Relaxed structures from a DFT study of gaseous Mo(C2H4)(CO)3; name: tricarbonyl(ethylene)molybdenum

They can include metastable forms and fragments. An ion may have rearranged or come apart. Learned potentials proposed many of the starting structures.

The neutral form of Mo(C2H4)(CO)3 (5 C, 4 H, 1 Mo and 3 O atoms, singlet), relaxed in ωB97X-D3(BJ):
13
pbc="F F F"
Mo -0.258 0.743 -0.137
C 1.308 -1.015 -0.284
C 1.255 -0.274 -1.458
H 0.763 -1.958 -0.185
H 2.12 -0.863 0.433
H 2.039 0.47 -1.664
H 0.698 -0.64 -2.329
C -1.75 -0.452 -0.176
O -2.619 -1.217 -0.203
C -1.492 2.182 0.547
O -2.205 2.974 0.972
C 0 0.198 1.696
O 0.14 -0.147 2.789

The cation of Mo(C2H4)(CO)3 (5 C, 4 H, 1 Mo and 3 O atoms, charge +1, doublet), relaxed in ωB97X-D3(BJ):
13
pbc="F F F"
Mo -0.253 0.747 -0.19
C 1.135 -1.211 -0.482
C 1.384 -0.208 -1.39
H 0.486 -2.055 -0.733
H 1.751 -1.329 0.415
H 2.229 0.483 -1.243
H 0.952 -0.25 -2.402
C -1.651 -0.614 0.102
O -2.431 -1.417 0.302
C -1.639 2.274 0.382
O -2.382 3.05 0.717
C 0.113 0.389 1.714
O 0.308 0.141 2.807

The anion of Mo(C2H4)(CO)3 (5 C, 4 H, 1 Mo and 3 O atoms, charge -1, doublet), relaxed in ωB97X-D3(BJ):
13
pbc="F F F"
Mo -0.276 0.551 0.013
C 1.489 -0.862 -0.244
C 1.147 -0.268 -1.508
H 1.235 -1.907 -0.035
H 2.381 -0.51 0.292
H 1.804 0.517 -1.911
H 0.653 -0.869 -2.282
C -1.913 -0.405 -0.136
O -2.9 -1.034 -0.232
C -1.322 2.17 0.46
O -1.918 3.124 0.786
C -0.198 -0.053 1.851
O -0.181 -0.456 2.946
